Relaxed structures: R-3m KNdS2(10-14) on I4/mmm Ca4P2O(101)

4 cells of KNdS2(10-14) on 4 of Ca4P2O(101), with [1-210] along [1-1-1]; the film is strained by +0.7% and −4.3% in the plane and +1.2% along its normal. The learned potential PET-MAD placed the film on the substrate, for up to three pairs of terminations. DFT then relaxed up to 6 Å on each side of the interface, with the rest of the substrate held and the rest of the film rigid, and the same atoms of each slab alone.

The interface (80 Ca, 24 K, 24 Nd, 20 O, 40 P and 48 S atoms), relaxed in r2SCAN+rVV10:
236
Lattice="2.2415 7.8317 0 -15.6903 7.8317 0 0 0 51.84" pbc="T T F"
Ca -11.213 6.265 6.8
Ca -6.73 6.265 6.8
Ca -2.247 6.265 6.8
Ca -13.454 14.097 6.8
O -13.455 6.832 6.9
O -8.972 6.832 6.9
O -4.489 6.832 6.9
O -0.006 6.832 6.9
Ca -13.455 8.798 8.018
Ca -8.973 8.798 8.018
Ca -4.49 8.798 8.018
Ca -0.007 8.798 8.018
P -6.725 3.794 8.504
P -2.242 3.794 8.504
P -13.45 11.626 8.504
P -8.967 11.626 8.504
Ca -8.967 5.582 8.854
Ca -4.484 5.582 8.854
Ca -0.001 5.582 8.854
Ca -11.208 13.414 8.854
P -11.213 7.744 9.564
P -6.729 7.744 9.564
P -2.247 7.744 9.564
P -13.454 15.576 9.564
Ca -4.482 2.685 10.431
Ca 0.001 2.685 10.431
Ca -11.207 10.517 10.431
Ca -6.724 10.517 10.431
O -8.966 5.188 11.107
Ca -6.724 5.179 11.107
O -4.483 5.188 11.107
Ca -2.242 5.179 11.107
O 0 5.188 11.107
Ca -13.449 13.011 11.107
O -11.207 13.019 11.107
Ca -8.966 13.011 11.107
Ca -13.449 7.624 11.838
Ca -8.966 7.624 11.838
Ca -4.483 7.624 11.838
Ca 0 7.624 11.838
P -2.241 2.535 12.657
P -13.449 10.367 12.657
P -8.966 10.367 12.657
P -4.483 10.367 12.657
Ca -8.966 4.491 13.241
Ca -4.483 4.491 13.241
Ca 0 4.491 13.241
Ca -11.207 12.322 13.241
P -11.207 6.446 13.825
P -6.724 6.446 13.825
P -2.241 6.446 13.825
P -13.449 14.278 13.825
Ca 0 1.358 14.645
Ca -11.207 9.189 14.645
Ca -6.724 9.189 14.645
Ca -2.241 9.189 14.645
Ca -6.724 3.849 15.389
O -4.483 3.849 15.389
Ca -2.242 3.849 15.389
O 0 3.849 15.389
Ca -13.449 11.681 15.389
O -11.207 11.681 15.389
Ca -8.966 11.681 15.389
O -6.724 11.681 15.389
Ca -8.966 6.341 16.133
Ca -4.483 6.341 16.133
Ca 0 6.341 16.133
Ca -11.207 14.172 16.133
P -2.241 1.252 16.953
P -13.449 9.084 16.953
P -8.966 9.084 16.953
P -4.483 9.084 16.953
Ca -4.483 3.208 17.537
Ca 0 3.208 17.537
Ca -11.207 11.039 17.537
Ca -6.724 11.039 17.537
P -6.724 5.163 18.121
P -2.241 5.163 18.121
P -13.449 12.995 18.121
P -8.966 12.995 18.121
Ca 0 0.075 18.94
Ca -11.207 7.906 18.94
Ca -6.724 7.906 18.94
Ca -2.242 7.906 18.94
O -4.483 2.566 19.684
Ca -2.242 2.566 19.684
O 0 2.566 19.684
Ca -13.449 10.398 19.684
O -11.207 10.398 19.684
Ca -8.966 10.398 19.684
O -6.724 10.398 19.684
Ca -4.483 10.398 19.684
Ca -8.966 5.058 20.429
Ca -4.483 5.058 20.429
Ca 0 5.058 20.429
Ca -11.207 12.889 20.429
P -13.449 7.801 21.248
P -8.966 7.801 21.248
P -4.483 7.801 21.248
P 0 7.801 21.248
Ca 0 1.925 21.832
Ca -11.207 9.756 21.832
Ca -6.724 9.756 21.832
Ca -2.242 9.756 21.832
P -2.267 3.917 22.32
P -8.979 11.788 22.343
P -6.751 3.892 22.388
P -13.435 11.794 22.364
Ca -2.256 6.698 23.178
Ca -11.184 6.756 23.245
Ca -13.454 14.59 23.213
Ca -6.759 6.67 23.276
Ca -2.218 1.249 24.007
O 0.035 1.361 24.04
Ca -4.503 9.024 24.027
O -11.204 9.137 24.015
Ca -8.966 9.1 23.984
O -6.734 9.085 24.015
O -2.256 9.091 24.009
Ca -13.425 9.224 24.044
Ca -0.148 3.861 24.445
Ca -6.829 11.589 24.507
Ca -11.162 11.71 24.547
Ca -4.529 3.711 24.552
P -0.268 6.54 25.393
P -4.764 6.452 25.564
P -9.086 6.576 25.569
P -13.547 6.832 25.789
P -2.174 2.757 26.336
Ca -2.1 8.643 26.318
P -8.896 10.653 26.296
Ca -6.761 8.673 26.399
Ca -11.098 8.863 26.403
Ca 0.185 1.315 26.475
P -4.426 10.39 26.492
P -13.243 10.881 26.454
Ca -13.729 13.533 26.742
Ca -7.012 5.205 26.896
Ca -2.564 5.355 26.918
Ca -9.126 13.237 26.937
S -2.582 7.356 29.006
Nd -12.416 11.367 29.237
S -11.155 8.953 29.274
Nd -3.965 9.905 29.25
S -3.796 3.536 29.418
K 0.146 8.805 29.402
K -8.225 10.616 29.432
K -0.828 4.653 29.523
Nd -13.516 7.539 29.504
S -6.405 8.262 29.489
S -10.009 12.96 29.503
S -13.771 13.979 29.487
S -7.419 4.564 29.641
K -9.252 6.817 29.594
S -14.92 9.94 29.616
Nd -4.896 5.936 29.756
S -4.046 9.706 32.225
S -12.496 11.569 32.209
S -13.588 7.639 32.305
Nd -14.883 10.115 32.447
K -3.407 3.293 32.53
Nd -7.561 4.318 32.494
S -5.089 5.837 32.456
K -2.215 7.295 32.461
Nd -6.463 8.285 32.47
K -10.705 9.182 32.467
K -9.598 13.066 32.549
Nd -13.778 14.016 32.454
S -0.537 4.758 32.65
S -1.648 0.826 32.654
S -8.895 6.777 32.677
S -7.773 10.705 32.65
S -7.574 4.252 35.326
S -6.454 8.168 35.326
S -14.859 10.126 35.326
S -13.738 14.042 35.326
Nd -1.645 0.865 35.512
Nd -0.524 4.781 35.512
K -4.729 5.761 35.511
Nd -8.93 6.739 35.512
K -13.135 7.719 35.511
K -3.609 9.677 35.511
Nd -7.809 10.655 35.512
K -12.014 11.635 35.511
S -3.003 3.357 35.699
S -1.882 7.272 35.699
S -10.288 9.23 35.699
S -9.167 13.146 35.699
S -0.525 4.698 38.376
S -8.931 6.656 38.376
S 0.596 8.614 38.376
S -7.81 10.572 38.376
Nd -3.001 3.269 38.561
K -7.206 4.25 38.56
Nd -1.881 7.185 38.561
K -6.086 8.166 38.56
Nd -10.286 9.143 38.561
K -14.491 10.124 38.56
Nd -9.165 13.059 38.561
K -13.37 14.04 38.56
S -4.359 5.761 38.748
S -12.765 7.719 38.748
S -3.238 9.677 38.748
S -11.644 11.635 38.748
S -3.072 3.28 41.492
S -1.951 7.196 41.492
S -10.356 9.154 41.492
S -9.236 13.07 41.492
K -1.367 0.843 41.669
K -0.246 4.759 41.669
Nd -4.412 5.731 41.678
K -8.652 6.717 41.669
Nd -12.818 7.689 41.678
Nd -3.292 9.647 41.678
K -7.531 10.632 41.669
Nd -11.697 11.604 41.678
S -6.926 4.277 41.796
S -5.805 8.192 41.796
S -14.211 10.15 41.796
S -13.09 14.066 41.796
Nd -7.077 4.301 44.617
S -4.557 5.754 44.566
S -12.963 7.712 44.566
Nd -5.957 8.216 44.617
S -3.437 9.67 44.566
Nd -14.362 10.175 44.617
S -11.842 11.628 44.566
Nd -13.241 14.09 44.617
K -2.776 3.311 44.839
K -1.655 7.227 44.839
K -10.06 9.185 44.839
K -8.94 13.101 44.839
S -1.024 0.863 44.892
S 0.097 4.779 44.892
S -8.309 6.737 44.892
S -7.188 10.653 44.892

The strained slab of R-3m KNdS2(10-14) alone (24 K, 24 Nd and 48 S atoms), relaxed in r2SCAN+rVV10:
96
Lattice="2.2415 7.8317 0 -15.6903 7.8317 0 0 0 28.8" pbc="T T F"
S -3.88 3.346 6.638
K -0.957 4.818 6.636
K -9.363 6.775 6.633
S -2.76 7.262 6.635
K 0.163 8.733 6.629
S -11.165 9.22 6.636
K -8.242 10.691 6.631
S -10.044 13.135 6.636
S -7.564 4.326 6.97
Nd -5.079 5.78 6.988
Nd -13.484 7.738 6.988
S -6.443 8.242 6.97
Nd -3.958 9.697 6.988
S -14.849 10.199 6.97
Nd -12.364 11.654 6.988
S -13.728 14.115 6.97
S -5.228 5.794 9.725
S -13.633 7.752 9.725
S -4.107 9.71 9.725
S -12.513 11.668 9.725
K -3.453 3.354 9.832
Nd -7.713 4.338 9.819
K -2.332 7.269 9.83
Nd -6.592 8.254 9.818
K -10.738 9.228 9.832
Nd -14.998 10.212 9.818
K -9.617 13.143 9.831
Nd -13.877 14.128 9.819
S -1.728 0.912 10.005
S -0.607 4.828 10.005
S -9.013 6.786 10.005
S -7.892 10.702 10.005
S -7.703 4.296 12.693
S -6.582 8.212 12.693
S -14.988 10.17 12.693
S -13.867 14.085 12.693
Nd -1.774 0.909 12.878
Nd -0.653 4.825 12.878
K -4.858 5.805 12.878
Nd -9.059 6.783 12.878
K -13.264 7.763 12.878
K -3.737 9.721 12.878
Nd -7.938 10.698 12.878
K -12.143 11.679 12.878
S -3.132 3.401 13.066
S -2.011 7.316 13.066
S -10.416 9.274 13.066
S -9.296 13.19 13.066
S -0.654 4.742 15.742
S -9.059 6.7 15.742
S 0.467 8.658 15.742
S -7.939 10.616 15.742
Nd -3.13 3.313 15.928
K -7.335 4.294 15.927
Nd -2.009 7.229 15.928
K -6.214 8.21 15.927
Nd -10.415 9.187 15.928
K -14.62 10.168 15.927
Nd -9.294 13.103 15.928
K -13.499 14.083 15.927
S -4.488 5.805 16.115
S -12.893 7.763 16.115
S -3.367 9.721 16.115
S -11.772 11.679 16.115
S -3.2 3.324 18.859
S -2.08 7.24 18.859
S -10.485 9.198 18.859
S -9.364 13.114 18.859
K -1.495 0.887 19.036
K -0.375 4.803 19.036
Nd -4.541 5.775 19.045
K -8.78 6.76 19.036
Nd -12.947 7.733 19.045
Nd -3.42 9.691 19.045
K -7.659 10.676 19.036
Nd -11.826 11.648 19.045
S -7.055 4.321 19.162
S -5.934 8.236 19.162
S -14.34 10.194 19.162
S -13.219 14.11 19.162
S -4.686 5.798 21.932
S -13.092 7.756 21.932
S -3.565 9.714 21.932
S -11.971 11.672 21.932
Nd -7.206 4.345 21.984
Nd -6.085 8.26 21.984
Nd -14.491 10.218 21.984
Nd -13.37 14.134 21.984
K -2.904 3.355 22.206
K -1.784 7.271 22.206
K -10.189 9.229 22.206
K -9.068 13.145 22.206
S -1.153 0.907 22.259
S -0.032 4.823 22.259
S -8.438 6.781 22.259
S -7.317 10.697 22.259

The interface (80 Ca, 24 K, 24 Nd, 20 O, 40 P and 48 S atoms), relaxed in r2SCAN+rVV10:
236
Lattice="2.2415 7.8317 0 -15.6903 7.8317 0 0 0 51.2" pbc="T T F"
Ca -13.46 8.878 6.597
Ca -8.977 8.878 6.597
Ca -4.494 8.878 6.597
Ca -0.012 8.878 6.597
P -6.723 3.621 7.142
P -2.24 3.621 7.142
P -13.448 11.453 7.142
P -8.965 11.453 7.142
Ca -8.965 5.394 7.185
Ca -4.482 5.394 7.185
Ca 0.001 5.394 7.185
Ca -11.206 13.226 7.185
P -11.219 7.646 7.901
P -6.736 7.646 7.901
P -2.253 7.646 7.901
P -13.46 15.477 7.901
Ca -4.484 2.58 8.979
Ca -0.002 2.58 8.979
Ca -11.209 10.412 8.979
Ca -6.726 10.412 8.979
Ca -6.724 5.111 9.531
Ca -2.241 5.111 9.531
O -8.966 5.163 9.507
O -4.483 5.163 9.507
O 0 5.163 9.507
Ca -13.448 12.942 9.531
Ca -8.966 12.942 9.531
O -11.208 12.995 9.507
Ca -13.447 7.52 10.257
Ca -8.964 7.52 10.257
Ca -4.481 7.52 10.257
Ca 0.001 7.52 10.257
P -2.243 2.47 11.165
P -13.45 10.302 11.165
P -8.967 10.302 11.165
P -4.484 10.302 11.165
Ca -8.966 4.491 11.679
Ca -4.483 4.491 11.679
Ca 0 4.491 11.679
Ca -11.207 12.322 11.679
P -11.207 6.446 12.263
P -6.724 6.446 12.263
P -2.241 6.446 12.263
P -13.449 14.278 12.263
Ca 0 1.358 13.083
Ca -11.207 9.189 13.083
Ca -6.724 9.189 13.083
Ca -2.241 9.189 13.083
Ca -6.724 3.849 13.827
O -4.483 3.849 13.827
Ca -2.242 3.849 13.827
O 0 3.849 13.827
Ca -13.449 11.681 13.827
O -11.207 11.681 13.827
Ca -8.966 11.681 13.827
O -6.724 11.681 13.827
Ca -8.966 6.341 14.571
Ca -4.483 6.341 14.571
Ca 0 6.341 14.571
Ca -11.207 14.172 14.571
P -2.241 1.252 15.39
P -13.449 9.084 15.39
P -8.966 9.084 15.39
P -4.483 9.084 15.39
Ca -4.483 3.208 15.975
Ca 0 3.208 15.975
Ca -11.207 11.039 15.975
Ca -6.724 11.039 15.975
P -6.724 5.163 16.559
P -2.241 5.163 16.559
P -13.449 12.995 16.559
P -8.966 12.995 16.559
Ca 0 0.075 17.378
Ca -11.207 7.906 17.378
Ca -6.724 7.906 17.378
Ca -2.242 7.906 17.378
O -4.483 2.566 18.122
Ca -2.242 2.566 18.122
O 0 2.566 18.122
Ca -13.449 10.398 18.122
O -11.207 10.398 18.122
Ca -8.966 10.398 18.122
O -6.724 10.398 18.122
Ca -4.483 10.398 18.122
Ca -8.966 5.058 18.866
Ca -4.483 5.058 18.866
Ca 0 5.058 18.866
Ca -11.207 12.889 18.866
P -13.449 7.801 19.686
P -8.966 7.801 19.686
P -4.483 7.801 19.686
P 0 7.801 19.686
Ca 0 1.925 20.27
Ca -11.207 9.756 20.27
Ca -6.724 9.756 20.27
Ca -2.242 9.756 20.27
P -6.724 3.88 20.854
P -2.241 3.88 20.854
P -13.449 11.712 20.854
P -8.966 11.712 20.854
Ca -13.461 14.532 21.645
Ca -2.243 6.631 21.672
Ca -11.156 6.67 21.734
Ca -6.743 6.66 21.667
O -0.021 1.29 22.433
Ca -13.431 9.093 22.441
O -6.729 9.067 22.4
Ca -4.492 9.063 22.392
O -2.249 9.076 22.44
Ca -2.264 1.278 22.475
Ca -8.955 9.144 22.451
O -11.181 9.173 22.46
Ca 0.14 3.803 22.963
Ca -11.162 11.648 23.021
Ca -4.607 3.683 23.084
Ca -6.668 11.615 23.143
P -4.474 6.471 23.884
P -0.027 6.464 23.886
P -11.074 14.413 23.943
P -8.929 6.572 23.983
Ca -6.688 8.607 24.613
Ca -0.036 0.971 24.695
Ca -2.309 8.476 24.662
Ca -11.178 8.852 24.747
P -13.49 10.567 24.907
P -4.497 10.425 24.974
P -8.893 10.601 25.126
P -2.47 2.405 25.367
Ca -13.271 13.333 25.392
Ca -2.405 5.189 25.547
Ca -6.564 5.401 25.645
Ca -11.103 5.602 25.616
O -13.413 15.282 26.487
O -6.704 7.484 26.597
Ca 0.046 7.622 26.572
O -2.224 7.089 26.744
Ca -4.503 7.808 26.691
Ca -13.483 8.061 26.659
Ca -8.831 8.074 26.7
O -11.133 7.657 26.753
S -4.695 5.013 27.895
K -6.178 10.678 27.923
Nd -3.723 2.495 28.617
S -12.449 10.261 28.867
S -11.304 14.149 28.853
S -9.762 5.375 29.039
Nd -2.507 6.433 29.012
Nd -10.064 11.681 29.031
K 0.333 1.274 29.063
S -1.31 3.889 29.146
Nd -11.205 7.804 29.115
S -3.907 8.897 29.107
K -14.118 12.905 29.08
S -8.701 9.241 29.235
K -6.748 6.859 29.253
S -0.096 7.795 29.263
S -3.712 2.303 31.666
S -9.943 11.888 31.797
S -2.641 6.197 31.894
Nd -1.334 3.731 32.005
Nd -9.722 5.514 32.024
S -11.055 7.956 31.977
K -5.535 4.582 32.082
Nd -0.209 7.672 32.094
K -4.345 8.63 32.114
Nd -8.614 9.441 32.088
K -12.821 10.466 32.077
K -11.701 14.389 32.078
S 1.131 5.178 32.241
S 0.012 1.251 32.252
S -7.284 6.999 32.269
S -6.199 10.931 32.275
S -1.35 3.69 34.915
S -9.756 5.648 34.915
S -0.23 7.606 34.915
S -8.635 9.564 34.915
Nd 0.005 1.203 35.1
K -4.195 2.181 35.099
Nd 1.126 5.119 35.1
K -3.075 6.096 35.099
Nd -7.28 7.077 35.1
K -11.48 8.054 35.099
Nd -6.159 10.993 35.1
K -10.359 11.97 35.099
S -5.922 4.585 35.288
S -4.801 8.501 35.288
S -13.207 10.459 35.288
S -12.086 14.375 35.288
S 0.006 1.286 37.964
S 1.126 5.201 37.964
S -7.279 7.159 37.964
S -6.158 11.075 37.964
K -1.718 3.692 38.149
Nd -5.924 4.673 38.15
K -10.124 5.65 38.149
K -0.598 7.608 38.149
Nd -4.803 8.588 38.15
K -9.003 9.566 38.149
Nd -13.208 10.546 38.15
Nd -12.088 14.462 38.15
S -3.445 6.097 38.337
S -11.851 8.055 38.337
S -2.324 10.013 38.337
S -10.73 11.971 38.337
S -5.853 4.662 41.081
S -4.732 8.578 41.081
S -13.138 10.536 41.081
S -12.017 14.451 41.081
K -0.273 1.225 41.258
K 0.847 5.141 41.258
Nd -3.392 6.127 41.267
K -7.558 7.099 41.258
Nd -11.797 8.085 41.267
Nd -2.271 10.043 41.267
K -6.437 11.015 41.258
Nd -10.677 12.001 41.267
S -1.999 3.665 41.384
S -10.404 5.623 41.384
S -0.878 7.581 41.384
S -9.283 9.539 41.384
S -4.367 2.188 44.154
Nd -1.847 3.641 44.206
Nd -10.253 5.599 44.206
S -3.247 6.104 44.154
Nd -0.727 7.557 44.206
S -11.652 8.062 44.154
Nd -9.132 9.515 44.206
S -10.531 11.977 44.154
K -6.149 4.631 44.428
K -5.029 8.547 44.428
K -13.434 10.505 44.428
K -12.313 14.421 44.428
S -0.616 1.205 44.481
S 0.505 5.121 44.481
S -7.901 7.079 44.481
S -6.78 10.995 44.481
